Relaxed structures from a DFT study of gaseous GeEt2; name: diethylgermanium

They can include metastable forms and fragments. An ion may have rearranged or come apart. Learned potentials proposed many of the starting structures.

The neutral form of GeEt2 (4 C, 1 Ge and 10 H atoms, singlet), relaxed in ωB97X-D3(BJ):
15
pbc="F F F"
Ge 0.564 0.308 0.817
C 2.517 0.154 -1.427
C 1.026 0.065 -1.102
H 2.718 0.074 -2.509
H 2.946 1.109 -1.081
H 3.085 -0.649 -0.928
H 0.46 0.859 -1.629
H 0.586 -0.883 -1.462
C -2.205 0.019 1.881
C -1.341 -0.24 0.646
H -3.235 -0.355 1.76
H -2.271 1.097 2.103
H -1.779 -0.464 2.775
H -1.771 0.228 -0.258
H -1.301 -1.323 0.414

The cation of GeEt2 (4 C, 1 Ge and 10 H atoms, charge +1, doublet), relaxed in ωB97X-D3(BJ):
15
pbc="F F F"
Ge 0.78 -0.607 0.753
C 1.158 0.468 -1.908
C 1.794 -0.496 -0.901
H 1.754 0.464 -2.834
H 0.132 0.173 -2.176
H 1.139 1.503 -1.536
H 1.826 -1.54 -1.268
H 2.833 -0.236 -0.639
C -1.82 -0.07 2.09
C -1.049 0.046 0.778
H -2.835 0.332 1.958
H -1.336 0.501 2.897
H -1.914 -1.116 2.415
H -0.944 1.091 0.425
H -1.519 -0.514 -0.054

The anion of GeEt2 (4 C, 1 Ge and 10 H atoms, charge -1, doublet), relaxed in ωB97X-D3(BJ):
15
pbc="F F F"
Ge 0.585 0.327 0.849
C 2.529 0.184 -1.439
C 1.055 -0.053 -1.109
H 2.792 -0.02 -2.497
H 2.816 1.229 -1.223
H 3.177 -0.453 -0.81
H 0.417 0.583 -1.753
H 0.778 -1.1 -1.339
C -2.214 0.001 1.897
C -1.396 -0.146 0.614
H -3.287 -0.254 1.778
H -2.16 1.036 2.28
H -1.808 -0.647 2.695
H -1.819 0.499 -0.18
H -1.465 -1.185 0.236
